Relaxed structures from a DFT study of N2H4 adsorbed on AlN(0001), with NH2 on three in four of the top Al atoms and NH3 on the rest

They can include metastable forms and reference structures, such as a clean host or a free molecule. Learned potentials proposed many of the starting structures, and made any amorphous part.

A slab (Al48H40N62), relaxed in r2SCAN+rVV10 with the first 57 atoms held:
150
Lattice="10.7517 0 0 -5.3759 9.3113 0 0 0 29" pbc="T T F"
H 1.787 0.009 5
H -0.886 1.552 5
H 1.786 3.095 5
H 7.163 3.113 5
H 4.49 4.656 5
H 1.787 6.216 5
H 7.163 6.199 5
H -0.885 7.759 5
H 1.787 9.303 5
N 7.169 0.002 6.022
N 4.48 1.552 6.023
N 9.854 1.552 6.022
N 1.793 3.106 6.022
N 7.169 3.103 6.022
N -0.896 4.656 6.023
N 4.478 4.656 6.022
N -3.583 6.209 6.023
N 1.793 6.206 6.022
N -0.897 7.76 6.023
N 4.48 7.759 6.023
N -3.583 9.31 6.023
Al 3.621 0.063 6.587
Al 0.896 1.552 6.617
Al 6.199 1.552 6.587
Al 3.62 3.041 6.587
Al -1.755 3.167 6.587
Al 0.823 4.656 6.587
Al 6.272 4.656 6.617
Al -1.755 6.144 6.587
Al 3.62 6.271 6.587
Al 0.896 7.76 6.617
Al 6.199 7.759 6.587
Al 3.621 9.248 6.587
N 3.584 0 8.482
N 8.96 0 8.482
N 0.896 1.552 8.482
N 6.272 1.552 8.482
N -1.792 3.104 8.482
N 3.584 3.104 8.482
N 0.896 4.656 8.482
N 6.272 4.656 8.482
N -1.792 6.207 8.482
N 3.584 6.207 8.482
N -4.48 7.759 8.482
N 0.896 7.759 8.482
Al 1.792 0 9.07
Al 7.168 0 9.07
Al -0.896 1.552 9.07
Al 4.48 1.552 9.07
Al 1.792 3.104 9.07
Al 7.168 3.104 9.07
Al -0.896 4.656 9.07
Al 4.48 4.656 9.07
Al -3.584 6.207 9.07
Al 1.792 6.207 9.07
Al -0.896 7.759 9.07
Al 4.48 7.759 9.07
N 1.791 0.007 10.947
N -0.89 1.55 10.948
N 7.166 3.11 10.949
N 7.163 6.205 10.947
N -0.89 7.757 10.947
N 1.788 9.307 10.949
N 4.48 1.553 10.957
N 1.789 3.103 10.953
N -0.894 4.656 10.957
N 4.482 4.654 10.953
N 1.793 6.211 10.954
N 4.479 7.759 10.957
Al 8.954 0.005 11.56
Al 0.897 1.553 11.584
Al 6.278 1.554 11.559
Al 3.579 3.106 11.568
Al 8.959 3.097 11.558
Al 0.902 4.659 11.568
Al 6.27 4.657 11.581
Al -1.798 6.211 11.557
Al 3.584 6.202 11.569
Al -4.474 7.763 11.557
Al 0.897 7.759 11.585
Al -1.792 9.304 11.557
N 8.95 0.004 13.438
N 6.279 1.559 13.439
N 8.962 3.095 13.436
N -1.805 6.208 13.434
N -4.472 7.77 13.434
N -1.787 9.299 13.434
N 0.898 1.554 13.464
N 3.574 3.099 13.456
N 0.899 4.667 13.456
N 6.268 4.659 13.459
N 3.593 6.201 13.457
N 0.897 7.758 13.465
Al 4.484 1.543 13.972
Al -0.903 4.655 13.971
Al 4.484 7.769 13.973
Al 1.803 0.007 14.07
Al 7.163 0.009 14.083
Al 9.852 1.543 14.083
Al 1.778 3.107 14.089
Al 7.177 3.109 14.069
Al 4.484 4.641 14.083
Al 1.802 6.218 14.087
Al 7.156 6.214 14.068
Al -0.896 7.745 14.072
N 1.894 0.084 15.933
N -0.813 1.441 15.926
N 4.494 1.446 15.908
N 1.643 3.151 15.934
N 7.203 3.221 15.924
N 4.511 4.484 15.933
N -0.995 4.68 15.902
N 7.035 6.245 15.932
N 1.914 6.316 15.936
N -0.878 7.62 15.934
N 4.55 7.828 15.907
N 1.654 9.282 15.93
H 5.327 0.886 16.175
H 3.616 0.977 16.201
H 6.268 3.502 16.223
H -1.893 4.232 16.163
H -0.967 5.67 16.209
H 5.39 7.301 16.21
H 1.847 8.331 16.244
H 4.618 8.831 16.172
H 1.063 0.557 16.283
H -0.107 2.092 16.267
H 4.563 2.386 16.299
H -0.227 4.144 16.308
H 7.023 5.289 16.279
H 3.694 7.424 16.291
H -0.054 8.097 16.292
H 7.426 2.386 16.448
H 1.759 4.032 16.412
H 3.655 4.163 16.366
H 2.604 5.734 16.389
H -2.902 6.649 16.382
H -1.643 8.113 16.379
H -3.528 8.485 16.378
H 9.143 1.556 16.537
H 1.984 2.4 16.518
H 4.943 5.187 16.516
H 1.082 6.356 16.51
H 7.551 0.573 16.551
H 7.95 3.61 18.093
N 8.08 1.708 18.605
N 8.392 3.087 18.844
H 8.814 1.149 19.022
H 7.198 1.43 19.027
H 8.001 3.407 19.725

A slab (Al48H40N62), relaxed in r2SCAN+rVV10 with the first 57 atoms held:
150
Lattice="10.7517 0 0 -5.3759 9.3113 0 0 0 29" pbc="T T F"
H 1.787 0.009 5
H -0.886 1.552 5
H 1.786 3.095 5
H 7.163 3.113 5
H 4.49 4.656 5
H 1.787 6.216 5
H 7.163 6.199 5
H -0.885 7.759 5
H 1.787 9.303 5
N 7.169 0.002 6.022
N 4.48 1.552 6.023
N 9.854 1.552 6.022
N 1.793 3.106 6.022
N 7.169 3.103 6.022
N -0.896 4.656 6.023
N 4.478 4.656 6.022
N -3.583 6.209 6.023
N 1.793 6.206 6.022
N -0.897 7.76 6.023
N 4.48 7.759 6.023
N -3.583 9.31 6.023
Al 3.621 0.063 6.587
Al 0.896 1.552 6.617
Al 6.199 1.552 6.587
Al 3.62 3.041 6.587
Al -1.755 3.167 6.587
Al 0.823 4.656 6.587
Al 6.272 4.656 6.617
Al -1.755 6.144 6.587
Al 3.62 6.271 6.587
Al 0.896 7.76 6.617
Al 6.199 7.759 6.587
Al 3.621 9.248 6.587
N 3.584 0 8.482
N 8.96 0 8.482
N 0.896 1.552 8.482
N 6.272 1.552 8.482
N -1.792 3.104 8.482
N 3.584 3.104 8.482
N 0.896 4.656 8.482
N 6.272 4.656 8.482
N -1.792 6.207 8.482
N 3.584 6.207 8.482
N -4.48 7.759 8.482
N 0.896 7.759 8.482
Al 1.792 0 9.07
Al 7.168 0 9.07
Al -0.896 1.552 9.07
Al 4.48 1.552 9.07
Al 1.792 3.104 9.07
Al 7.168 3.104 9.07
Al -0.896 4.656 9.07
Al 4.48 4.656 9.07
Al -3.584 6.207 9.07
Al 1.792 6.207 9.07
Al -0.896 7.759 9.07
Al 4.48 7.759 9.07
N 1.792 0.008 10.946
N 7.162 6.204 10.946
N -0.89 7.757 10.946
N -0.892 1.548 10.951
N 4.48 1.553 10.959
N 1.786 3.103 10.951
N 7.168 3.108 10.95
N -0.895 4.655 10.958
N 4.483 4.651 10.95
N 1.795 6.213 10.95
N 4.479 7.759 10.958
N 1.787 9.31 10.952
Al 8.953 0.003 11.566
Al 0.896 1.553 11.584
Al 6.278 1.556 11.567
Al 3.575 3.106 11.567
Al 8.96 3.096 11.563
Al 0.904 4.662 11.564
Al 6.27 4.654 11.58
Al -1.799 6.212 11.553
Al 3.586 6.199 11.566
Al -4.473 7.765 11.554
Al 0.897 7.759 11.582
Al -1.792 9.303 11.557
N -1.783 3.094 13.446
N 0.903 4.678 13.447
N -1.808 6.211 13.429
N -4.469 7.773 13.43
N -1.786 9.296 13.434
N 3.571 9.308 13.45
N 0.895 1.553 13.462
N 6.276 1.565 13.452
N 3.563 3.098 13.452
N 6.269 4.652 13.457
N 3.6 6.193 13.451
N 0.897 7.759 13.461
Al 4.476 1.545 13.971
Al -0.899 4.663 13.959
Al 4.49 7.76 13.969
Al 1.806 0.006 14.077
Al 7.154 0.005 14.088
Al 9.858 1.538 14.085
Al 1.766 3.112 14.086
Al 7.18 3.115 14.085
Al 4.485 4.63 14.084
Al 1.812 6.226 14.082
Al 7.152 6.214 14.059
Al -0.897 7.745 14.068
N 7.004 0.06 15.932
N 1.877 0.181 15.919
N 9.882 1.385 15.93
N 4.424 1.493 15.901
N 1.565 3.192 15.927
N 7.308 3.234 15.932
N 4.541 4.44 15.927
N -0.93 4.739 15.888
N 7 6.22 15.913
N 1.965 6.371 15.923
N -0.818 7.623 15.93
N 4.581 7.759 15.899
H -0.855 5.746 16.145
H 0.993 0.574 16.238
H 5.184 0.891 16.234
H 3.496 1.093 16.163
H -0.143 4.181 16.239
H -1.826 4.347 16.204
H 5.409 7.181 16.162
H -0.01 8.173 16.225
H 4.705 8.729 16.211
H 4.543 2.449 16.251
H 7.152 5.271 16.252
H 3.704 7.373 16.262
H 7.152 0.929 16.422
H 9.043 1.096 16.41
H 7.953 2.627 16.416
H 1.801 4.058 16.39
H 3.689 4.211 16.419
H 2.61 5.756 16.397
H -3.093 6.804 16.409
H -0.374 2.086 16.466
H 1.872 2.41 16.491
H 6.447 3.329 16.456
H 5.081 5.098 16.473
H 1.142 6.5 16.497
H -1.589 8.01 16.461
H 1.984 8.594 16.473
H -3.285 8.752 16.575
H -1.076 6.728 18.101
H -3.552 7.027 18.496
N -2.751 7.637 18.634
N -1.567 6.899 18.974
H -1.8 6.001 19.387
H -2.959 8.253 19.41

A slab (Al48H40N62), relaxed in r2SCAN+rVV10 with the first 57 atoms held:
150
Lattice="10.7517 0 0 -5.3759 9.3113 0 0 0 29" pbc="T T F"
H 1.787 0.009 5
H -0.886 1.552 5
H 1.786 3.095 5
H 7.163 3.113 5
H 4.49 4.656 5
H 1.787 6.216 5
H 7.163 6.199 5
H -0.885 7.759 5
H 1.787 9.303 5
N 7.169 0.002 6.022
N 4.48 1.552 6.023
N 9.854 1.552 6.022
N 1.793 3.106 6.022
N 7.169 3.103 6.022
N -0.896 4.656 6.023
N 4.478 4.656 6.022
N -3.583 6.209 6.023
N 1.793 6.206 6.022
N -0.897 7.76 6.023
N 4.48 7.759 6.023
N -3.583 9.31 6.023
Al 3.621 0.063 6.587
Al 0.896 1.552 6.617
Al 6.199 1.552 6.587
Al 3.62 3.041 6.587
Al -1.755 3.167 6.587
Al 0.823 4.656 6.587
Al 6.272 4.656 6.617
Al -1.755 6.144 6.587
Al 3.62 6.271 6.587
Al 0.896 7.76 6.617
Al 6.199 7.759 6.587
Al 3.621 9.248 6.587
N 3.584 0 8.482
N 8.96 0 8.482
N 0.896 1.552 8.482
N 6.272 1.552 8.482
N -1.792 3.104 8.482
N 3.584 3.104 8.482
N 0.896 4.656 8.482
N 6.272 4.656 8.482
N -1.792 6.207 8.482
N 3.584 6.207 8.482
N -4.48 7.759 8.482
N 0.896 7.759 8.482
Al 1.792 0 9.07
Al 7.168 0 9.07
Al -0.896 1.552 9.07
Al 4.48 1.552 9.07
Al 1.792 3.104 9.07
Al 7.168 3.104 9.07
Al -0.896 4.656 9.07
Al 4.48 4.656 9.07
Al -3.584 6.207 9.07
Al 1.792 6.207 9.07
Al -0.896 7.759 9.07
Al 4.48 7.759 9.07
N 1.791 0.007 10.945
N 7.162 6.203 10.946
N -0.889 7.757 10.945
N -0.892 1.549 10.951
N 4.481 1.554 10.958
N 1.787 3.103 10.952
N 7.169 3.109 10.951
N -0.895 4.654 10.958
N 4.483 4.652 10.951
N 1.794 6.212 10.951
N 4.478 7.758 10.958
N 1.788 9.31 10.951
Al 8.954 0.003 11.565
Al 0.896 1.553 11.581
Al 6.279 1.556 11.565
Al 3.576 3.108 11.567
Al 8.96 3.097 11.567
Al 0.902 4.661 11.567
Al 6.27 4.655 11.584
Al -1.798 6.211 11.553
Al 3.585 6.198 11.568
Al -4.473 7.762 11.553
Al 0.898 7.759 11.581
Al -1.792 9.305 11.552
N 6.277 1.565 13.448
N -1.804 6.212 13.428
N -4.469 7.769 13.429
N -1.788 9.3 13.427
N 3.572 9.307 13.448
N 0.896 1.552 13.46
N -1.783 3.095 13.451
N 3.565 3.099 13.452
N 0.901 4.675 13.453
N 6.268 4.655 13.464
N 3.597 6.193 13.452
N 0.898 7.759 13.46
Al 4.478 1.547 13.966
Al -0.9 4.664 13.97
Al 4.489 7.758 13.967
Al 1.803 0.004 14.063
Al 7.156 0.005 14.086
Al 9.857 1.536 14.085
Al 1.768 3.108 14.082
Al 7.178 3.114 14.089
Al 4.482 4.632 14.095
Al 1.81 6.226 14.086
Al 7.16 6.213 14.064
Al -0.895 7.749 14.062
N 1.885 0.068 15.933
N 7.009 0.06 15.93
N 9.915 1.393 15.93
N 4.435 1.453 15.892
N 1.586 3.192 15.927
N 7.294 3.221 15.932
N 4.533 4.458 15.935
N -0.942 4.751 15.903
N 7.047 6.24 15.927
N 1.955 6.366 15.928
N -0.855 7.635 15.923
N 4.578 7.764 15.899
H 1.062 0.582 16.246
H 5.234 0.875 16.19
H 3.544 0.991 16.165
H -1.843 4.364 16.21
H 7.056 5.272 16.244
H -0.873 5.757 16.174
H 5.406 7.201 16.182
H -0.028 8.135 16.248
H 4.691 8.743 16.198
H 4.509 2.386 16.301
H 1.779 4.12 16.286
H -0.17 4.196 16.281
H 3.705 7.378 16.268
H 7.202 0.923 16.416
H -0.275 2.086 16.41
H 7.954 2.648 16.435
H 3.712 4.171 16.448
H 2.624 5.77 16.396
H -2.904 6.651 16.392
H -1.624 8.108 16.384
H -3.601 8.461 16.351
H 9.091 1.165 16.465
H 2.061 2.538 16.539
H 6.436 3.318 16.46
H 5.07 5.092 16.51
H 1.143 6.481 16.518
H 1.977 8.582 16.46
H 2.553 0.883 18.092
H 0.812 2.634 18.341
N 2.55 1.738 18.647
N 1.22 2.07 19.079
H 0.645 1.236 19.163
H 3.105 1.583 19.479

A slab (Al48H40N62), relaxed in r2SCAN+rVV10 with the first 57 atoms held:
150
Lattice="10.7517 0 0 -5.3759 9.3113 0 0 0 29" pbc="T T F"
H 1.787 0.009 5
H -0.886 1.552 5
H 1.786 3.095 5
H 7.163 3.113 5
H 4.49 4.656 5
H 1.787 6.216 5
H 7.163 6.199 5
H -0.885 7.759 5
H 1.787 9.303 5
N 7.169 0.002 6.022
N 4.48 1.552 6.023
N 9.854 1.552 6.022
N 1.793 3.106 6.022
N 7.169 3.103 6.022
N -0.896 4.656 6.023
N 4.478 4.656 6.022
N -3.583 6.209 6.023
N 1.793 6.206 6.022
N -0.897 7.76 6.023
N 4.48 7.759 6.023
N -3.583 9.31 6.023
Al 3.621 0.063 6.587
Al 0.896 1.552 6.617
Al 6.199 1.552 6.587
Al 3.62 3.041 6.587
Al -1.755 3.167 6.587
Al 0.823 4.656 6.587
Al 6.272 4.656 6.617
Al -1.755 6.144 6.587
Al 3.62 6.271 6.587
Al 0.896 7.76 6.617
Al 6.199 7.759 6.587
Al 3.621 9.248 6.587
N 3.584 0 8.482
N 8.96 0 8.482
N 0.896 1.552 8.482
N 6.272 1.552 8.482
N -1.792 3.104 8.482
N 3.584 3.104 8.482
N 0.896 4.656 8.482
N 6.272 4.656 8.482
N -1.792 6.207 8.482
N 3.584 6.207 8.482
N -4.48 7.759 8.482
N 0.896 7.759 8.482
Al 1.792 0 9.07
Al 7.168 0 9.07
Al -0.896 1.552 9.07
Al 4.48 1.552 9.07
Al 1.792 3.104 9.07
Al 7.168 3.104 9.07
Al -0.896 4.656 9.07
Al 4.48 4.656 9.07
Al -3.584 6.207 9.07
Al 1.792 6.207 9.07
Al -0.896 7.759 9.07
Al 4.48 7.759 9.07
N 1.79 0.007 10.946
N 1.786 3.102 10.95
N 1.794 6.213 10.95
N 7.163 6.204 10.946
N -0.889 7.757 10.945
N -0.893 1.549 10.952
N 4.481 1.554 10.957
N 7.169 3.108 10.952
N -0.895 4.655 10.958
N 4.484 4.652 10.951
N 4.478 7.759 10.959
N 1.788 9.31 10.952
Al 8.953 0.003 11.568
Al 0.895 1.554 11.583
Al 6.278 1.556 11.567
Al 3.575 3.107 11.564
Al 8.961 3.097 11.567
Al 0.903 4.661 11.564
Al 6.271 4.655 11.582
Al -1.797 6.212 11.553
Al 3.585 6.199 11.566
Al -4.473 7.763 11.555
Al 0.898 7.759 11.582
Al -1.792 9.305 11.553
N 3.564 3.099 13.447
N 0.903 4.674 13.446
N -1.803 6.213 13.43
N -4.47 7.769 13.431
N -1.789 9.3 13.428
N 0.894 1.553 13.462
N 6.275 1.565 13.452
N -1.782 3.096 13.452
N 6.272 4.656 13.461
N 3.598 6.192 13.451
N 0.898 7.757 13.459
N 3.572 9.307 13.454
Al 4.474 1.547 13.968
Al -0.896 4.666 13.967
Al 4.487 7.756 13.971
Al 1.802 0.007 14.064
Al 7.153 0.002 14.089
Al 9.856 1.537 14.093
Al 1.768 3.111 14.081
Al 7.18 3.115 14.087
Al 4.485 4.63 14.082
Al 1.813 6.221 14.088
Al 7.161 6.215 14.063
Al -0.895 7.752 14.062
N 1.883 0.105 15.927
N 7.002 0.077 15.934
N 9.898 1.398 15.938
N 4.417 1.504 15.901
N 1.579 3.186 15.924
N 7.307 3.229 15.932
N 4.561 4.447 15.924
N -0.927 4.75 15.9
N 7.065 6.239 15.933
N 1.899 6.361 15.921
N -0.848 7.667 15.929
N 4.603 7.754 15.899
H 1.038 0.58 16.242
H 5.21 0.942 16.231
H 3.519 1.052 16.176
H 4.492 2.472 16.238
H -1.819 4.35 16.214
H 7.11 5.267 16.24
H -0.863 5.749 16.18
H 5.447 7.2 16.16
H -0.025 8.201 16.216
H 4.716 8.727 16.21
H 1.825 4.071 16.348
H -0.139 4.198 16.257
H 3.758 7.364 16.318
H 7.192 0.966 16.372
H 7.978 2.644 16.409
H 3.692 4.361 16.429
H 5.133 5.108 16.434
H 1.048 6.558 16.431
H -2.884 6.67 16.376
H -1.616 8.149 16.382
H -3.526 8.521 16.399
H 9.093 1.101 16.468
H -0.32 2.085 16.455
H 1.928 2.435 16.505
H 6.452 3.303 16.469
H 2.541 5.873 16.529
H 2.05 8.645 16.474
H 1.985 7.4 18.396
H 4.605 6.518 18.613
N 3.616 6.308 18.686
N 2.914 7.554 18.771
H 3.482 5.737 19.515
H 2.816 7.87 19.732
